Relaxed structures from a DFT study of Zn on Sn's site in free-standing monolayer 1T-SnS2

They can include metastable forms and reference structures, such as a clean host or a free molecule. Learned potentials proposed many of the starting structures, and made any amorphous part.

A slab (S72Sn35Zn, charge +2), relaxed in r2SCAN+rVV10:
108
Lattice="21.931 0 0 -10.9655 18.9928 0 0 0 19" pbc="T T F"
S 19.993 0.943 7.886
S 16.306 1.048 7.892
S 5.564 1.075 8.033
S 9.155 1.075 7.993
S 12.748 1.061 7.961
S 18.338 4.112 7.993
S 0.031 4.187 8.021
S 7.341 4.245 8.011
S 10.972 4.243 7.979
S 14.617 4.229 7.952
S 3.724 4.265 8.022
S -1.814 7.352 7.974
S 1.843 7.375 7.986
S 5.513 7.407 7.994
S 9.155 7.416 7.989
S 12.796 7.414 7.973
S 16.461 7.365 7.963
S -3.659 10.548 7.975
S -0.006 10.533 7.976
S 3.652 10.544 7.993
S 7.312 10.565 7.994
S 10.967 10.609 7.995
S 14.61 10.587 7.993
S -5.5 13.741 8.037
S -1.843 13.709 7.984
S 1.811 13.699 7.988
S 5.46 13.699 8.039
S 9.1 13.772 8.042
S 7.253 16.796 8.044
S -3.655 16.892 8.002
S -0.021 16.883 7.978
S 3.605 16.865 7.988
S 2.003 1.126 8.11
S 12.777 13.875 8.124
S -7.345 16.886 8.115
S 10.073 18.388 8.708
Sn 14.495 0.001 9.438
Sn 12.781 3.187 9.436
Sn 16.422 3.186 9.411
Sn -3.636 6.32 9.432
Sn 14.623 6.342 9.429
Sn 10.98 6.35 9.45
Sn -5.464 9.481 9.439
Sn -1.827 9.477 9.44
Sn 1.816 9.475 9.449
Sn -0.025 12.636 9.446
Sn 6.998 18.981 9.361
Sn 7.369 0.028 9.486
Sn 10.941 0.012 9.456
Sn 3.795 0.058 9.535
Sn -1.754 3.181 9.548
Sn 1.924 3.239 9.503
Sn 5.542 3.204 9.509
Sn 9.162 3.192 9.474
Sn 0.025 6.33 9.456
Sn 3.694 6.358 9.473
Sn 7.339 6.352 9.475
Sn 5.471 9.477 9.467
Sn 9.149 9.501 9.46
Sn 12.802 9.505 9.452
Sn -7.268 12.636 9.506
Sn -3.642 12.644 9.464
Sn 3.595 12.618 9.475
Sn 7.234 12.575 9.502
Sn 10.975 12.669 9.479
Sn -5.403 15.839 9.51
Sn -1.827 15.82 9.452
Sn 1.756 15.804 9.452
Sn 5.325 15.778 9.497
Sn 8.829 15.618 9.666
Sn -8.898 15.8 9.784
Zn 0.763 0.408 9.973
S 9.19 17.987 10.594
S 18.263 1.996 10.845
S 10.992 2.124 10.925
S 14.626 2.106 10.887
S -1.837 5.282 10.942
S 1.865 5.327 10.949
S 9.177 5.31 10.935
S 12.819 5.291 10.906
S 16.468 5.257 10.888
S -3.651 8.419 10.904
S -0.008 8.427 10.919
S 14.636 8.448 10.904
S 3.655 8.453 10.937
S 7.331 8.477 10.934
S 10.985 8.476 10.922
S -5.458 11.573 10.939
S -1.832 11.58 10.922
S 1.791 11.58 10.932
S 12.793 11.64 10.945
S 9.135 11.652 10.938
S -0.026 14.75 10.926
S 10.898 14.911 10.904
S -1.803 17.93 10.937
S 1.793 17.925 10.927
S 5.402 17.913 10.937
S 7.366 2.137 10.962
S 0.033 2.245 11.042
S 3.736 2.16 11.011
S 5.527 5.32 10.958
S 5.438 11.575 10.961
S 3.567 14.742 10.958
S -3.62 14.754 10.951
S -5.392 17.941 10.979
S -7.176 14.694 11.101
S 7.125 14.693 11.094
S -8.965 17.894 11.114

A slab (S72Sn35Zn, charge +2), relaxed in r2SCAN+rVV10:
108
Lattice="21.931 0 0 -10.9655 18.9928 0 0 0 19" pbc="T T F"
S 2.001 1.241 7.517
S 19.915 1.131 7.687
S -0.015 4.336 7.788
S 3.736 4.338 7.867
S 18.219 4.268 7.948
S 5.559 0.977 7.979
S 16.37 1.027 7.996
S 9.234 1.069 8.04
S 7.366 4.23 8.023
S -1.856 7.46 7.993
S 1.845 7.479 7.981
S 12.801 1.026 8.137
S 10.988 4.224 8.093
S 14.607 4.214 8.063
S 9.159 7.413 8.131
S 12.787 7.394 8.125
S 16.421 7.414 8.07
S 5.53 7.456 8.057
S -3.684 10.609 8.14
S -0.012 10.624 8.116
S 3.678 10.618 8.152
S 7.34 10.603 8.221
S 10.959 10.595 8.248
S 14.587 10.575 8.177
S 1.826 13.745 8.216
S -1.87 13.765 8.232
S -0.039 16.877 8.23
S 3.67 16.856 8.209
S 5.53 13.732 8.299
S -5.529 13.758 8.284
S 7.479 16.733 8.331
S -7.414 16.773 8.257
S -3.782 16.868 8.313
S 9.168 13.778 8.437
S 12.731 13.816 8.4
Zn 0.042 0.653 8.523
Sn 3.495 0.148 9.116
Sn 1.83 3.284 9.2
S 11.03 17.422 9.199
Sn 18.279 0.055 9.284
Sn -1.804 3.192 9.267
Sn 7.454 0.093 9.424
Sn 5.485 3.222 9.392
Sn -0.004 6.375 9.381
Sn 3.659 6.379 9.434
Sn 9.165 3.194 9.541
Sn 16.471 3.168 9.474
Sn -3.643 6.337 9.47
Sn 7.313 6.345 9.541
Sn -1.832 9.508 9.546
Sn 1.818 9.519 9.545
Sn 11.008 0.005 9.638
Sn 14.639 0.002 9.61
Sn 12.816 3.164 9.565
Sn 10.976 6.318 9.587
Sn 14.638 6.312 9.555
Sn 12.796 9.446 9.648
Sn 5.471 9.493 9.611
Sn 16.459 9.47 9.593
Sn 9.141 9.471 9.672
Sn -3.665 12.647 9.694
Sn 14.617 12.578 9.721
Sn -0.015 12.67 9.659
Sn 3.635 12.663 9.694
Sn -1.846 15.822 9.742
Sn 1.81 15.826 9.691
Sn 5.444 15.833 9.737
Sn 7.273 12.589 9.798
Sn 10.991 12.596 9.834
Sn -5.535 15.765 9.837
Sn -9.018 15.752 10.049
Sn 8.975 15.601 10.121
S 0.081 2.002 10.493
S 3.615 2.135 10.701
S 18.403 2.041 10.83
S -1.781 5.22 10.834
S 1.819 5.254 10.808
S 9.777 17.839 10.832
S 7.243 2.082 10.933
S 5.457 5.257 10.925
S 10.957 2.125 11.043
S 14.684 2.122 11.014
S 16.504 5.232 10.97
S 9.114 5.25 11.027
S 12.814 5.252 11.036
S -3.627 8.391 11.004
S -0.002 8.404 10.96
S 3.628 8.403 11.001
S 5.625 18.008 11.026
S 7.289 8.403 11.076
S 10.966 8.383 11.106
S 14.65 8.384 11.064
S -5.464 11.527 11.136
S -1.828 11.576 11.102
S 1.804 11.579 11.103
S -1.906 18.006 11.093
S 1.852 17.959 11.123
S 5.43 11.542 11.177
S 9.122 11.549 11.236
S 12.82 11.492 11.205
S -3.659 14.764 11.223
S -0.01 14.776 11.168
S 3.622 14.781 11.18
S -7.264 14.544 11.344
S 7.137 14.677 11.406
S 10.999 14.693 11.4
S -8.037 17.954 11.352
S -5.983 17.706 11.483

A slab (S72Sn35Zn, charge +2), relaxed in r2SCAN+rVV10:
108
Lattice="21.931 0 0 -10.9655 18.9928 0 0 0 19" pbc="T T F"
S 20.027 1.096 7.732
S 9.255 1.1 7.836
S 3.66 4.229 7.844
S 0.018 4.259 7.802
S 18.239 4.278 7.817
S 1.709 0.991 7.898
S 5.506 1.021 7.86
S 16.398 1.056 7.869
S 7.328 4.231 7.9
S 10.98 4.247 7.916
S 14.603 4.241 7.894
S -1.822 7.43 7.905
S 1.843 7.43 7.919
S 5.496 7.421 7.94
S 12.788 7.406 7.938
S 16.444 7.419 7.911
S 12.802 1.047 7.953
S 9.142 7.414 7.958
S -3.64 10.591 7.996
S 0.008 10.605 8.007
S 3.671 10.596 8.013
S 7.329 10.6 8.017
S 10.967 10.59 8.011
S 14.623 10.556 7.966
S 7.378 16.843 7.98
S 3.665 16.878 8.024
S -5.47 13.742 8.076
S 1.833 13.745 8.062
S 5.512 13.736 8.051
S -1.84 13.765 8.088
S 9.193 13.765 8.076
S 12.788 13.763 8.073
S -7.299 16.811 8.078
S -0.023 16.877 8.062
S -3.777 16.882 8.159
S 11.121 16.98 8.247
Zn 21.729 0.17 9.111
Sn 3.608 0.076 9.21
Sn 7.494 0.118 9.201
Sn 20.081 3.16 9.189
Sn 18.303 0.058 9.25
Sn 1.794 3.189 9.282
Sn 5.477 3.207 9.324
Sn 16.453 3.185 9.32
Sn -3.65 6.329 9.343
Sn -0.002 6.342 9.332
Sn 14.655 0.028 9.425
Sn 9.171 3.215 9.367
Sn 12.814 3.184 9.388
Sn 10.974 6.345 9.408
Sn 14.629 6.336 9.383
Sn 3.653 6.352 9.365
Sn 7.313 6.358 9.402
Sn -5.46 9.472 9.427
Sn -1.816 9.5 9.438
Sn 1.836 9.516 9.446
Sn 12.79 9.477 9.436
Sn 11.031 0.013 9.455
Sn 5.491 9.522 9.46
Sn 9.144 9.51 9.464
Sn -3.645 12.645 9.53
Sn 14.633 12.577 9.479
Sn 0.012 12.677 9.533
Sn 3.674 12.684 9.519
Sn 7.331 12.689 9.523
Sn 10.98 12.659 9.541
Sn 1.851 15.84 9.532
Sn 5.521 15.853 9.486
Sn 9.181 15.866 9.548
Sn -5.548 15.735 9.648
Sn -1.822 15.835 9.586
Sn -9.057 15.754 9.659
S -0.004 2.025 10.66
S 3.649 2.098 10.731
S 18.3 2.138 10.743
S 7.268 2.051 10.781
S -1.795 5.208 10.764
S 1.819 5.244 10.802
S 5.471 5.259 10.829
S 16.467 5.268 10.817
S 9.293 18.104 10.767
S 10.953 2.139 10.86
S 14.648 2.145 10.852
S 9.12 5.262 10.868
S 12.8 5.278 10.862
S -3.631 8.392 10.874
S 0.009 8.409 10.874
S 3.657 8.419 10.893
S 7.309 8.433 10.908
S 10.963 8.419 10.909
S 14.631 8.42 10.88
S -5.466 11.536 10.95
S -1.89 18.033 10.904
S 1.864 17.982 10.949
S 5.593 18.003 10.87
S 12.801 11.547 10.951
S -1.818 11.591 10.969
S 1.843 11.602 10.967
S 5.501 11.614 10.971
S 9.148 11.609 10.978
S 0.016 14.797 11.017
S 3.693 14.806 10.98
S 7.343 14.825 10.994
S -7.304 14.546 11.066
S -3.663 14.787 11.053
S 10.995 14.799 11.058
S -8.28 17.788 11.268
S -6.16 17.75 11.264

A slab (S72Sn35Zn), relaxed in r2SCAN+rVV10:
108
Lattice="21.931 0 0 -10.9655 18.9928 0 0 0 19" pbc="T T F"
S 1.954 0.648 7.849
S 19.891 1.138 7.838
S 9.146 1.053 7.94
S 12.775 1.066 7.922
S 16.389 1.052 7.925
S 0.018 4.143 7.886
S 3.613 4.083 7.915
S 7.309 4.208 7.905
S 10.958 4.235 7.906
S 14.599 4.242 7.907
S 18.226 4.263 7.895
S 1.82 7.344 7.871
S -1.832 7.366 7.876
S 5.466 7.35 7.871
S 9.135 7.414 7.88
S 12.783 7.427 7.886
S 16.423 7.426 7.894
S 0.004 10.535 7.891
S 3.649 10.543 7.888
S -3.646 10.55 7.899
S 7.305 10.576 7.888
S 10.959 10.63 7.878
S 14.608 10.626 7.892
S -5.431 13.738 7.944
S -1.809 13.714 7.928
S 1.833 13.708 7.911
S 5.484 13.735 7.946
S 12.783 13.911 7.937
S 0.021 16.884 7.926
S 3.659 16.882 7.914
S 5.502 1.01 8.002
S 9.116 13.866 8.013
S 7.379 16.846 8.015
S -7.113 16.879 8.01
S -3.596 16.874 7.979
S -10.391 18.124 8.12
Sn 20.073 3.079 9.314
Sn -0.02 6.275 9.333
Sn 3.628 6.278 9.334
Sn 7.309 6.333 9.341
Sn 10.963 6.36 9.35
Sn 1.819 9.458 9.346
Sn 5.46 9.468 9.341
Sn 9.141 9.528 9.341
Sn 12.787 9.545 9.338
Sn 10.98 12.747 9.339
Sn 7.368 -0.001 9.443
Sn 10.988 0.014 9.398
Sn 14.618 0.03 9.393
Sn 18.31 0.069 9.369
Sn 1.766 3.092 9.434
Sn 5.496 3.147 9.392
Sn 9.148 3.18 9.386
Sn 12.792 3.19 9.38
Sn 16.439 3.181 9.373
Sn 18.26 6.319 9.357
Sn 14.611 6.359 9.361
Sn -5.486 9.513 9.36
Sn -1.824 9.463 9.352
Sn -3.629 12.638 9.39
Sn 0.009 12.639 9.372
Sn 3.64 12.644 9.378
Sn 7.276 12.637 9.397
Sn -7.294 12.718 9.368
Sn -1.781 15.821 9.413
Sn 1.83 15.828 9.379
Sn 5.426 15.852 9.414
Sn -5.386 15.806 9.486
Sn -8.994 16.017 9.456
Sn -7.208 18.952 9.591
Sn 8.908 15.791 9.724
Zn 11.033 18.848 10.335
S -1.83 5.227 10.787
S 1.818 5.245 10.816
S 5.474 5.282 10.81
S 9.134 5.313 10.823
S 12.775 5.321 10.829
S 16.418 5.306 10.836
S -3.656 8.432 10.818
S 0.001 8.397 10.806
S 3.645 8.4 10.801
S 7.306 8.457 10.798
S 10.959 8.492 10.805
S 14.597 8.489 10.817
S -5.481 11.606 10.837
S -1.808 11.569 10.838
S 1.827 11.569 10.831
S 5.459 11.562 10.836
S 9.151 11.654 10.82
S 12.777 11.677 10.806
S 11 14.941 10.795
S 5.487 17.955 10.843
S -0.014 2.091 10.857
S 3.662 2.132 10.895
S 7.338 2.137 10.878
S 10.972 2.138 10.856
S 14.603 2.147 10.856
S 18.235 2.145 10.874
S -3.585 14.731 10.904
S 0.029 14.749 10.857
S -7.278 14.756 10.896
S 3.628 14.757 10.859
S -1.762 17.937 10.888
S 1.847 17.94 10.853
S 7.155 14.679 11.006
S -5.346 17.923 10.976
S 9.029 17.912 10.991
S -8.896 17.891 11.162

A slab (S72Sn35Zn), relaxed in r2SCAN+rVV10:
108
Lattice="21.931 0 0 -10.9655 18.9928 0 0 0 19" pbc="T T F"
S 2.039 1.14 7.835
S 19.978 0.657 7.85
S 5.543 1.055 7.915
S 9.16 1.069 7.909
S 12.789 1.056 7.929
S -0.016 4.144 7.88
S 18.323 4.084 7.906
S 7.334 4.246 7.893
S 10.976 4.239 7.889
S 14.627 4.21 7.891
S 3.706 4.265 7.885
S -1.816 7.346 7.857
S 1.834 7.37 7.864
S 5.509 7.432 7.881
S 9.151 7.434 7.869
S 12.799 7.419 7.86
S 16.469 7.354 7.852
S -3.646 10.547 7.869
S 0 10.54 7.876
S 3.649 10.557 7.888
S 7.326 10.634 7.882
S 10.974 10.639 7.865
S 14.629 10.583 7.871
S -5.483 13.741 7.933
S -1.83 13.713 7.897
S 1.814 13.719 7.919
S 5.436 13.745 7.94
S 9.151 13.921 7.935
S -3.657 16.887 7.903
S -0.016 16.888 7.916
S 16.434 1.013 7.997
S 12.816 13.874 8.006
S -7.379 16.849 8.009
S 3.601 16.878 7.974
S 7.117 16.884 8.01
S 10.392 18.134 8.122
Sn 1.861 3.083 9.308
Sn -3.625 6.281 9.319
Sn 0.023 6.28 9.322
Sn 3.674 6.324 9.345
Sn 14.625 6.338 9.322
Sn 7.323 6.364 9.345
Sn 10.971 6.365 9.33
Sn -5.457 9.472 9.321
Sn -1.816 9.462 9.329
Sn 1.827 9.468 9.339
Sn 5.49 9.518 9.348
Sn 12.792 9.533 9.322
Sn 9.147 9.551 9.324
Sn 10.953 12.753 9.333
Sn 7.316 0.034 9.381
Sn 10.946 0.019 9.387
Sn 14.565 0.004 9.436
Sn 3.623 0.073 9.363
Sn -1.762 3.095 9.432
Sn 5.495 3.185 9.362
Sn 9.142 3.194 9.365
Sn 12.786 3.184 9.371
Sn 16.438 3.151 9.383
Sn -7.273 12.642 9.385
Sn -3.637 12.649 9.361
Sn -0.006 12.643 9.359
Sn 3.632 12.643 9.382
Sn 7.297 12.724 9.363
Sn -1.827 15.832 9.366
Sn 1.784 15.825 9.404
Sn -5.423 15.857 9.404
Sn 5.389 15.811 9.483
Sn 8.997 16.023 9.458
Sn 7.212 18.957 9.592
Sn -8.903 15.793 9.723
Zn 10.9 18.854 10.338
S 10.962 2.144 10.842
S 7.333 2.152 10.843
S 1.834 5.234 10.777
S -1.816 5.252 10.806
S 5.518 5.312 10.823
S 9.161 5.327 10.812
S 12.8 5.32 10.805
S 16.458 5.29 10.795
S -3.643 8.405 10.783
S 0.001 8.403 10.792
S 3.659 8.437 10.806
S 7.338 8.493 10.802
S 10.977 8.495 10.787
S 14.628 8.462 10.778
S -5.455 11.564 10.819
S -1.826 11.572 10.815
S 1.809 11.573 10.826
S 5.483 11.609 10.829
S 9.158 11.679 10.798
S 12.784 11.656 10.808
S -3.624 14.759 10.846
S -0.028 14.752 10.846
S 10.935 14.946 10.794
S -1.844 17.943 10.842
S -5.482 17.959 10.834
S 0.018 2.098 10.855
S 3.701 2.15 10.867
S 14.594 2.144 10.868
S 18.27 2.138 10.891
S 3.586 14.735 10.898
S 7.279 14.76 10.895
S 1.764 17.942 10.88
S -7.148 14.679 10.999
S -9.026 17.914 10.988
S 5.348 17.929 10.973
S 8.899 17.896 11.165

A slab (S72Sn35Zn), relaxed in r2SCAN+rVV10:
108
Lattice="21.931 0 0 -10.9655 18.9928 0 0 0 19" pbc="T T F"
S 1.714 1.138 7.741
S 5.548 1.008 7.871
S 7.343 4.239 7.944
S -0.052 4.273 7.899
S 3.663 4.287 7.862
S 9.215 1.076 7.954
S 19.967 1.083 7.963
S 10.983 4.228 8.019
S 14.618 4.214 8.048
S 18.248 4.234 8.021
S -1.841 7.414 7.993
S 1.822 7.443 7.958
S 5.505 7.447 7.978
S 9.151 7.415 8.019
S 12.793 7.384 8.028
S 16.447 7.38 8.021
S 14.626 10.519 8.012
S -3.647 10.561 8.032
S 0.001 10.594 8.037
S 3.667 10.606 8.045
S -7.255 16.808 7.994
S 12.796 1.047 8.079
S 16.42 1.044 8.094
S 7.336 10.621 8.073
S 10.965 10.586 8.067
S -5.462 13.717 8.057
S -1.829 13.747 8.091
S 1.83 13.748 8.098
S 12.793 13.708 8.064
S 5.504 13.756 8.116
S -3.709 16.875 8.133
S -0.02 16.887 8.115
S 3.658 16.888 8.119
S 7.35 16.878 8.128
S 9.188 13.812 8.172
S 11.136 17.032 8.343
Sn 3.487 0.148 8.99
Sn 7.416 0.081 9.323
Zn 21.658 0.159 9.327
Sn 1.773 3.168 9.288
Sn 5.46 3.229 9.329
Sn 20.119 3.123 9.437
Sn 0 6.331 9.415
Sn 3.646 6.356 9.387
Sn 7.306 6.367 9.444
Sn 10.992 0.009 9.541
Sn 9.147 3.2 9.452
Sn 12.805 3.173 9.518
Sn 16.465 3.163 9.524
Sn -3.641 6.31 9.48
Sn 10.965 6.34 9.489
Sn 14.629 6.324 9.5
Sn -5.465 9.463 9.489
Sn -1.816 9.489 9.485
Sn 1.835 9.513 9.477
Sn 5.492 9.534 9.495
Sn 9.143 9.524 9.518
Sn 12.784 9.48 9.498
Sn -3.647 12.637 9.528
Sn 14.625 12.582 9.477
Sn 0.01 12.669 9.544
Sn 14.636 0.012 9.572
Sn 18.312 0.019 9.561
Sn 3.674 12.687 9.558
Sn 7.338 12.718 9.586
Sn 10.976 12.684 9.586
Sn -9.054 15.756 9.559
Sn -5.519 15.754 9.585
Sn -1.828 15.821 9.592
Sn 1.846 15.837 9.581
Sn 5.524 15.859 9.595
Sn 9.207 15.942 9.686
S 3.679 2.097 10.679
S 0.082 2.04 10.774
S 7.246 2.085 10.837
S 1.848 5.253 10.823
S -1.79 5.257 10.903
S 5.478 5.276 10.858
S 9.104 5.272 10.929
S 0.016 8.427 10.924
S 3.661 8.428 10.916
S 10.921 2.13 10.962
S 14.603 2.14 11.011
S 18.288 2.158 10.991
S 12.775 5.285 10.967
S 16.448 5.291 10.969
S -3.637 8.421 10.95
S 7.31 8.443 10.952
S 10.957 8.426 10.97
S 14.621 8.434 10.958
S -5.473 11.557 10.964
S -1.823 11.593 10.985
S 1.833 11.6 10.991
S 5.492 11.606 11.009
S 9.157 11.608 11.032
S 12.81 11.557 10.983
S -7.31 14.588 11.006
S -3.665 14.755 11.031
S -0.003 14.779 11.039
S 3.663 14.781 11.042
S -1.936 17.991 10.976
S 1.795 17.956 11.039
S 5.471 17.967 11.041
S 9.132 18.029 11.04
S 7.33 14.785 11.077
S 11.063 14.796 11.097
S -7.994 17.887 11.136
S -5.92 17.676 11.259

A slab (S72Sn35Zn, net moment 2 μB), relaxed in r2SCAN+rVV10:
108
Lattice="21.931 0 0 -10.9655 18.9928 0 0 0 19" pbc="T T F"
S 5.461 1.048 8.031
S 9.134 1.045 8.024
S 12.803 1.045 8.033
S 16.469 1.049 8.049
S -0.002 4.223 8.047
S 3.639 4.208 8.033
S 7.3 4.214 8.016
S 10.968 4.215 8.009
S 14.633 4.214 8.025
S 18.288 4.206 8.043
S 5.471 7.387 8.026
S 9.134 7.39 8.008
S 12.799 7.389 8.01
S 16.46 7.386 8.03
S 7.305 10.564 8.031
S 10.966 10.566 8.023
S 14.626 10.562 8.03
S -5.482 13.719 8.049
S 9.141 13.738 8.046
S 12.787 13.737 8.042
S -7.312 16.88 8.044
S -3.657 16.877 8.045
S 1.771 1.025 8.088
S 20.15 1.025 8.096
S -1.824 7.386 8.052
S 1.823 7.387 8.05
S -3.649 10.554 8.051
S 0 10.553 8.059
S 3.649 10.557 8.053
S -1.825 13.716 8.057
S 1.829 13.717 8.061
S 5.482 13.723 8.059
S 0.003 16.875 8.051
S 3.661 16.88 8.06
S 7.308 16.883 8.06
S 10.962 16.94 8.097
Zn -0.005 0.006 9.52
Sn 3.623 -0.001 9.509
Sn 7.299 0 9.496
Sn 10.966 0 9.5
Sn 14.632 0.001 9.514
Sn 18.305 0.002 9.528
Sn -1.814 3.141 9.518
Sn 1.812 3.14 9.509
Sn 5.473 3.159 9.492
Sn 9.135 3.164 9.475
Sn 12.795 3.165 9.482
Sn 16.456 3.162 9.509
Sn -3.65 6.323 9.507
Sn 0 6.321 9.517
Sn 3.65 6.322 9.501
Sn 7.308 6.329 9.475
Sn 10.966 6.331 9.467
Sn 14.623 6.33 9.481
Sn -5.483 9.497 9.501
Sn -1.827 9.494 9.522
Sn 1.827 9.494 9.523
Sn 5.483 9.496 9.5
Sn 9.138 9.499 9.479
Sn 12.793 9.5 9.48
Sn -7.316 12.672 9.506
Sn -3.657 12.664 9.52
Sn 0 12.662 9.528
Sn 3.658 12.664 9.526
Sn 7.316 12.671 9.511
Sn 10.965 12.672 9.505
Sn -5.493 15.834 9.512
Sn -1.83 15.829 9.519
Sn 1.831 15.829 9.525
Sn 5.492 15.833 9.528
Sn 9.153 15.854 9.525
Sn 12.775 15.854 9.518
S 0.001 2.054 10.942
S 10.963 2.118 10.949
S 9.139 5.277 10.937
S 12.789 5.279 10.941
S 7.317 8.436 10.948
S 10.965 8.438 10.94
S -9.187 17.969 10.94
S 3.663 2.114 10.972
S 7.313 2.114 10.95
S 14.615 2.117 10.965
S 18.27 2.117 10.987
S -1.824 5.263 10.982
S 1.826 5.261 10.978
S 5.489 5.275 10.952
S 16.442 5.28 10.962
S -3.661 8.435 10.976
S 0 8.435 10.985
S 3.661 8.433 10.973
S 14.614 8.439 10.951
S -5.491 11.606 10.974
S -1.831 11.606 10.988
S 1.83 11.605 10.991
S 5.491 11.604 10.978
S 9.14 11.599 10.962
S 12.792 11.601 10.96
S -7.319 14.783 10.98
S -3.662 14.777 10.981
S -0.002 14.776 10.989
S 3.659 14.775 10.992
S 7.321 14.78 10.99
S 10.967 14.762 10.985
S -5.495 17.943 10.973
S -1.833 17.947 10.97
S 1.828 17.946 10.979
S 5.496 17.943 10.992
S 9.192 17.97 10.95

A slab (S72Sn35Zn, charge +1, net moment 1 μB), relaxed in r2SCAN+rVV10:
108
Lattice="21.931 0 0 -10.9655 18.9928 0 0 0 19" pbc="T T F"
S 1.834 1.162 7.665
S 19.954 1.111 7.833
S 5.555 1.008 7.889
S 9.247 1.085 7.947
S -0.029 4.289 7.868
S 3.682 4.295 7.873
S 16.41 1.043 8.026
S 7.352 4.237 7.961
S 10.992 4.235 8.025
S 14.619 4.224 8.032
S 18.246 4.259 7.979
S -1.841 7.435 8.003
S 1.829 7.449 7.981
S 5.508 7.44 8.007
S 9.154 7.411 8.048
S 16.443 7.404 8.038
S 12.809 1.042 8.073
S 12.796 7.393 8.054
S 14.615 10.547 8.077
S -3.659 10.587 8.087
S -0.007 10.606 8.08
S 3.664 10.6 8.082
S 7.333 10.599 8.108
S 10.967 10.584 8.121
S 1.822 13.744 8.137
S 5.504 13.734 8.148
S -7.316 16.791 8.099
S 7.375 16.82 8.128
S -0.028 16.881 8.147
S 3.661 16.878 8.13
S -5.489 13.741 8.16
S -1.852 13.758 8.158
S 9.185 13.77 8.215
S 12.77 13.757 8.188
S -3.757 16.874 8.212
S 11.064 17.078 8.567
Zn -0.049 0.39 8.893
Sn 3.527 0.128 9.063
Sn 7.462 0.101 9.31
Sn 1.799 3.212 9.275
Sn 5.476 3.221 9.344
Sn 18.316 0.029 9.416
Sn -1.814 3.153 9.365
Sn -0.003 6.348 9.415
Sn 3.652 6.362 9.415
Sn 9.164 3.204 9.461
Sn 12.817 3.173 9.511
Sn 16.47 3.17 9.478
Sn -3.641 6.325 9.476
Sn 10.974 6.334 9.512
Sn 14.635 6.325 9.511
Sn 7.311 6.357 9.472
Sn -5.468 9.471 9.535
Sn -1.823 9.501 9.523
Sn 1.828 9.515 9.514
Sn 5.484 9.516 9.532
Sn 12.789 9.469 9.549
Sn 11.016 0.009 9.554
Sn 14.651 0.014 9.555
Sn 9.142 9.5 9.56
Sn -3.659 12.648 9.61
Sn 14.616 12.583 9.575
Sn 0 12.673 9.597
Sn 3.66 12.676 9.595
Sn 7.315 12.666 9.625
Sn 1.838 15.833 9.61
Sn 5.5 15.841 9.603
Sn 10.975 12.647 9.661
Sn -5.547 15.761 9.705
Sn -1.835 15.828 9.653
Sn 9.128 15.814 9.743
Sn -9.063 15.759 9.753
S 0.069 1.984 10.655
S 3.662 2.089 10.692
S 7.254 2.071 10.848
S 1.838 5.245 10.834
S 18.321 2.117 10.902
S -1.785 5.236 10.88
S 5.474 5.257 10.881
S 10.943 2.129 10.966
S 14.641 2.131 10.986
S 9.112 5.259 10.952
S 12.794 5.27 10.977
S 16.468 5.266 10.957
S -3.634 8.409 10.979
S 0.01 8.418 10.951
S 3.653 8.418 10.954
S 7.303 8.425 10.989
S 10.958 8.407 11.01
S 14.629 8.416 10.996
S -5.476 11.549 11.041
S -1.825 11.595 11.044
S 1.829 11.598 11.036
S -1.911 18.016 10.996
S 1.838 17.963 11.049
S 5.561 17.976 11.003
S 9.163 17.998 11.004
S 12.801 11.535 11.062
S 5.478 11.589 11.053
S 9.136 11.585 11.084
S -7.309 14.569 11.146
S -3.67 14.782 11.119
S 0.001 14.789 11.088
S 3.663 14.787 11.071
S 7.285 14.757 11.131
S 11.001 14.762 11.188
S -8.134 17.893 11.21
S -6.051 17.715 11.335
